Relaxed surfaces of CaNiC (P42/mmc)

Miller indices refer to the conventional cell with roughly a = 3.6 Å, c = 7.2 Å. A slab's termination, or an adsorbate's site, needn't be the most stable one. Unless it was free, the lattice is the bulk crystal's, which may come from another functional.

A (001) slab (8 C, 8 Ca and 8 Ni atoms), relaxed in r2SCAN:
24
Lattice="5.0794 0 0 0 5.0794 0 0 0 29.6817" pbc="T T F"
Ca 1.988 2.063 7.833
C 3.757 1.246 9.267
Ni 4.76 2.762 9.256
C 1.171 3.832 9.268
Ni 2.687 4.835 9.257
Ca 0.009 0.085 11.13
Ca 2.505 2.58 11.228
Ni 2.522 0.057 13.007
C 1.247 1.322 13.01
Ni 5.063 2.6 13.007
C 3.799 3.875 12.995
Ca 5.059 0.059 14.832
Ca 2.526 2.598 14.844
Ni 2.522 0.06 16.669
C 3.786 1.335 16.68
Ni 5.063 2.596 16.669
C 1.259 3.862 16.666
Ca 0 0.04 18.448
Ca 2.496 2.624 18.546
Ni 2.825 0.222 20.419
C 1.334 1.292 20.408
Ni 4.898 2.295 20.419
C 3.829 3.786 20.408
Ca 0.518 4.603 21.842

A (001) slab (8 C, 8 Ca and 8 Ni atoms), relaxed in r2SCAN with the first 12 atoms held:
24
Lattice="5.0794 0 0 0 5.0794 0 0 0 27.849" pbc="T T F"
Ni 2.54 0 11.175
C 3.81 1.27 11.175
Ni 0 2.54 11.175
C 1.27 3.81 11.175
Ca 0 0 13.008
Ca 2.54 2.54 13.008
Ni 2.54 0 14.841
C 1.27 1.27 14.841
Ni 0 2.54 14.841
C 3.81 3.81 14.841
Ca 0 0 16.674
Ca 2.54 2.54 16.674
C 1.27 1.27 7.502
Ni 0.229 2.768 7.482
C 3.81 3.81 7.502
Ni 2.311 4.851 7.482
Ca 5.059 0.02 9.322
Ca 2.56 2.52 9.322
Ni 2.54 0 18.644
C 3.81 1.27 18.559
Ni 0 2.54 18.644
C 1.27 3.81 18.559
Ca 0 0 20.183
Ca 2.54 2.54 20.183

A (100) slab (12 C, 12 Ca and 12 Ni atoms), relaxed in r2SCAN:
36
Lattice="7.1833 0 0 0 7.3308 0 0 0 25.795" pbc="T T F"
Ca 1.143 1.941 7.744
Ca 6.252 5.401 7.745
C 0.108 0.005 8.695
Ni 5.469 3.271 9.12
C 0.109 3.671 9.135
C 3.701 3.671 9.051
Ni 1.932 4.071 9.119
Ni 5.771 0.449 9.435
Ni 1.628 6.893 9.436
Ca 3.61 1.898 11.015
Ca 3.79 5.444 11.017
C 5.4 0.127 11.122
Ca 0.19 1.875 11.144
Ca 0.027 5.467 11.144
C 2 7.216 11.121
Ni 1.966 0.009 12.888
Ni 5.434 0.004 12.888
Ni 5.49 3.641 12.888
C 0.108 3.671 12.888
Ni 1.91 3.7 12.888
C 3.7 3.671 12.888
Ca 0.19 1.875 14.631
Ca 0.027 5.467 14.631
C 5.4 0.127 14.654
C 2 7.216 14.654
Ca 3.61 1.898 14.761
Ca 3.79 5.444 14.759
Ni 5.771 0.449 16.34
Ni 1.628 6.893 16.34
C 0.109 3.671 16.64
Ni 5.469 3.271 16.656
C 3.701 3.671 16.724
Ni 1.932 4.071 16.657
C 0.108 0.005 17.08
Ca 1.143 1.941 18.032
Ca 6.252 5.401 18.031

A (104) slab (28 C, 28 Ca and 28 Ni atoms, net moment 2.4 μB), relaxed in r2SCAN:
84
Lattice="7.1833 0 0 0 16.1289 0 0 0 26.4473" pbc="T T F"
Ca 3.595 1.437 7.628
Ca 7.18 1.437 7.628
Ni 5.388 3.647 8.394
C 0 3.706 8.372
Ni 1.796 3.652 8.391
C 3.592 3.706 8.372
Ni 1.796 11.042 8.399
Ni 5.388 11.077 8.395
C 1.796 9.479 9.113
Ca 3.659 13.883 9.082
Ca 7.116 13.883 9.082
C 5.388 9.592 9.208
Ca 3.598 6.032 9.261
Ca 7.177 6.032 9.261
C 1.796 12.34 9.483
Ni 1.796 0.178 9.633
Ni 5.388 0.197 9.641
C 0.004 0.193 9.721
C 3.588 0.193 9.721
Ni 1.796 8.119 10.157
Ni 5.388 8.186 10.193
Ca 0.006 10.545 10.742
Ca 3.586 10.545 10.742
Ca 0.001 2.663 10.786
Ca 3.591 2.663 10.786
C 1.796 6.518 10.928
C 5.388 6.55 10.923
Ni 1.796 12.953 11.153
C 3.605 13.086 11.486
Ni 5.388 13.083 11.458
C 7.17 13.086 11.486
Ni 1.796 4.921 11.681
Ni 5.388 4.935 11.685
Ca 0 15.526 12.278
Ca 3.592 15.526 12.278
C 1.796 3.343 12.485
C 5.388 3.345 12.482
Ca 0.006 7.335 12.555
Ca 3.585 7.335 12.555
Ni 1.796 1.732 13.224
Ni 5.388 1.732 13.224
C 0.004 9.797 13.224
Ni 1.796 9.797 13.224
C 3.588 9.797 13.224
Ni 5.388 9.797 13.224
Ca 0.006 12.259 13.893
Ca 3.585 12.259 13.893
C 1.796 0.121 13.962
C 5.388 0.119 13.965
Ca 0 4.067 14.169
Ca 3.592 4.067 14.169
Ni 1.796 14.673 14.766
Ni 5.388 14.658 14.762
C 3.605 6.508 14.962
Ni 5.388 6.51 14.99
C 7.17 6.508 14.962
Ni 1.796 6.64 15.295
C 5.388 13.044 15.524
C 1.796 13.075 15.52
Ca 0.001 0.802 15.661
Ca 3.591 0.802 15.661
Ca 0.006 9.049 15.705
Ca 3.586 9.049 15.705
Ni 5.388 11.408 16.255
Ni 1.796 11.474 16.29
C 0.004 3.271 16.727
C 3.588 3.271 16.727
Ni 1.796 3.287 16.814
Ni 5.388 3.268 16.807
C 1.796 7.254 16.964
C 5.388 10.001 17.239
Ca 3.598 13.561 17.186
Ca 7.177 13.561 17.186
C 1.796 10.115 17.334
Ca 3.659 5.711 17.365
Ca 7.116 5.711 17.365
Ni 1.796 8.551 18.048
Ni 5.388 8.517 18.052
C 0 15.888 18.075
Ni 1.796 15.942 18.056
C 3.592 15.888 18.075
Ni 5.388 15.947 18.053
Ca 3.595 2.028 18.819
Ca 7.18 2.028 18.819

A (101) slab (32 C, 32 Ca and 32 Ni atoms, net moment 0.1 μB), relaxed in r2SCAN with the first 36 atoms held:
96
Lattice="8.9186 0 0 3.1329 13.1502 0 0 0 27.9214" pbc="T T F"
Ni 7.592 1.378 12.348
C 2.41 3.022 12.348
C 6.869 3.022 12.348
Ni 6.146 4.666 12.348
C 5.423 6.31 12.348
C 9.882 6.31 12.348
Ni 4.699 7.953 12.348
C 3.976 9.597 12.348
C 8.435 9.597 12.348
Ni 3.253 11.241 12.348
C 6.989 12.885 12.348
C 11.448 12.885 12.348
Ca 4.639 2.041 13.154
Ca 3.193 5.329 13.154
Ca 10.665 8.616 13.154
Ca 9.219 11.904 13.154
Ni 1.686 2.704 13.961
Ni 9.159 5.991 13.961
Ni 7.712 9.279 13.961
Ni 6.266 12.567 13.961
Ca 0.18 0.079 14.767
Ca 7.652 3.367 14.767
Ca 6.206 6.654 14.767
Ca 4.759 9.942 14.767
Ni 6.146 0.742 15.573
C 0.963 2.386 15.573
C 5.423 2.386 15.573
Ni 4.699 4.03 15.573
C 3.976 5.673 15.573
C 8.435 5.673 15.573
Ni 3.253 7.317 15.573
C 2.53 8.961 15.573
C 6.989 8.961 15.573
Ni 10.725 10.605 15.573
C 5.543 12.248 15.573
C 10.002 12.248 15.573
Ni 6.789 0.407 8.073
Ni 10.95 11.325 8.088
C 11.8 13.051 8.245
Ca 3.037 1.34 8.39
Ca 1.687 4.641 8.392
Ca 9.23 7.946 8.379
Ca 7.752 11.259 8.357
Ni 8.71 1.83 8.676
Ni 4.376 11.782 8.675
C 8.345 3.593 8.875
C 5.435 10.33 8.871
Ni 7.691 5.296 8.999
C 6.972 6.999 8.986
Ni 6.256 8.7 9
C 5.316 0.411 9.093
C 9.954 10.262 9.121
C 3.72 3.551 9.152
C 2.354 6.867 9.188
Ca 6.08 2.769 9.816
Ca 4.679 5.958 9.756
Ca 3.292 9.188 9.828
Ca 10.421 12.46 10.334
Ni 4.498 0.118 10.69
Ni 9.156 9.867 10.704
Ni 3.125 3.245 10.756
Ni 1.672 6.642 10.772
Ca 9.087 3.997 11.458
Ca 7.642 7.28 11.488
Ca 6.198 10.582 11.456
Ca 1.604 0.71 11.562
Ca 3.216 1.41 16.36
Ca 9.229 7.991 16.434
Ca 1.755 4.689 16.466
Ca 7.783 11.274 16.463
Ni 9.239 2.004 17.232
Ni 7.715 5.403 17.219
Ni 6.278 8.628 17.151
Ni 4.826 12.023 17.167
Ca 6.449 2.811 17.587
Ca 4.661 6.084 18.095
Ca 10.792 12.502 18.105
Ca 3.275 9.314 18.167
C 5.597 8.401 18.737
C 8.421 1.711 18.827
C 6.918 5.008 18.8
C 4.23 11.718 18.773
Ni 1.696 6.571 18.922
C 9.898 8.272 18.935
Ni 9.179 9.974 18.923
C 8.525 11.678 19.047
C 2.518 4.941 19.051
Ni 5.029 0.291 19.246
Ni 3.578 3.49 19.246
Ca 1.777 0.777 19.531
Ca 7.639 7.324 19.543
Ca 6.264 10.628 19.529
Ca 9.12 4.012 19.565
C 5.074 2.222 19.679
Ni 6.95 1.714 19.848
Ni 5.923 3.946 19.834

A (102) slab (32 C, 32 Ca and 32 Ni atoms), relaxed in r2SCAN with the first 44 atoms held:
96
Lattice="7.1833 0 0 0 20.5272 0 0 0 25.2815" pbc="T T F"
C 0 1.361 11.358
Ni 1.796 1.361 11.358
C 3.592 1.361 11.358
Ni 5.388 1.361 11.358
Ca 0 3.927 11.358
Ca 3.592 3.927 11.358
Ni 1.796 6.493 11.358
Ni 5.388 6.493 11.358
Ca 0 9.059 11.358
Ca 3.592 9.059 11.358
C 0 11.625 11.358
Ni 1.796 11.625 11.358
C 3.592 11.625 11.358
Ni 5.388 11.625 11.358
Ca 0 14.191 11.358
Ca 3.592 14.191 11.358
Ni 1.796 16.757 11.358
Ni 5.388 16.757 11.358
Ca 0 19.322 11.358
Ca 3.592 19.322 11.358
C 1.796 5.236 12.641
C 5.388 5.236 12.641
C 1.796 15.5 12.641
C 5.388 15.5 12.641
Ca 0 1.413 13.923
Ca 3.592 1.413 13.923
Ni 1.796 3.979 13.923
Ni 5.388 3.979 13.923
Ca 0 6.545 13.923
Ca 3.592 6.545 13.923
C 0 9.111 13.923
Ni 1.796 9.111 13.923
C 3.592 9.111 13.923
Ni 5.388 9.111 13.923
Ca 0 11.677 13.923
Ca 3.592 11.677 13.923
Ni 1.796 14.243 13.923
Ni 5.388 14.243 13.923
Ca 0 16.809 13.923
Ca 3.592 16.809 13.923
C 0 19.375 13.923
Ni 1.796 19.375 13.923
C 3.592 19.375 13.923
Ni 5.388 19.375 13.923
Ca 0.001 1.653 8.712
Ca 3.591 1.653 8.712
C 0 4.115 8.741
C 3.592 4.115 8.741
C 0 14.212 8.749
C 3.592 14.212 8.749
Ni 1.796 4.111 8.773
Ni 5.388 4.111 8.773
Ca 0 6.596 8.766
Ca 3.592 6.596 8.766
Ca -0.001 11.716 8.846
Ca 3.592 11.716 8.846
Ni 1.796 14.21 8.794
Ni 5.388 14.21 8.794
Ca 0.001 16.697 8.755
Ca 3.591 16.697 8.755
Ni 1.796 9.041 8.975
Ni 5.388 9.041 8.975
Ni 1.796 19.342 9.095
Ni 5.388 19.342 9.094
C 1.796 0.337 9.839
C 5.388 0.337 9.838
C 1.796 17.869 9.989
C 5.388 17.869 9.989
C 1.796 7.724 10.103
C 5.388 7.724 10.103
C 1.796 13.012 15.179
C 5.388 13.012 15.179
C 1.796 2.867 15.293
C 5.388 2.867 15.292
C 1.796 20.399 15.443
C 5.388 20.399 15.443
Ni 1.796 1.394 16.187
Ni 5.388 1.394 16.187
Ni 1.796 11.695 16.307
Ni 5.388 11.695 16.307
Ca 0.001 9.02 16.435
Ca 3.591 9.02 16.435
Ca 3.592 4.039 16.527
Ca 7.183 4.039 16.527
C 0 6.523 16.533
Ni 1.796 6.525 16.487
C 3.592 6.523 16.533
Ni 5.388 6.525 16.487
Ca 0 14.139 16.515
Ca 3.592 14.139 16.515
C 0 16.62 16.541
Ni 1.796 16.625 16.508
C 3.592 16.62 16.541
Ni 5.388 16.624 16.508
Ca 3.592 19.083 16.569
Ca 7.183 19.083 16.569
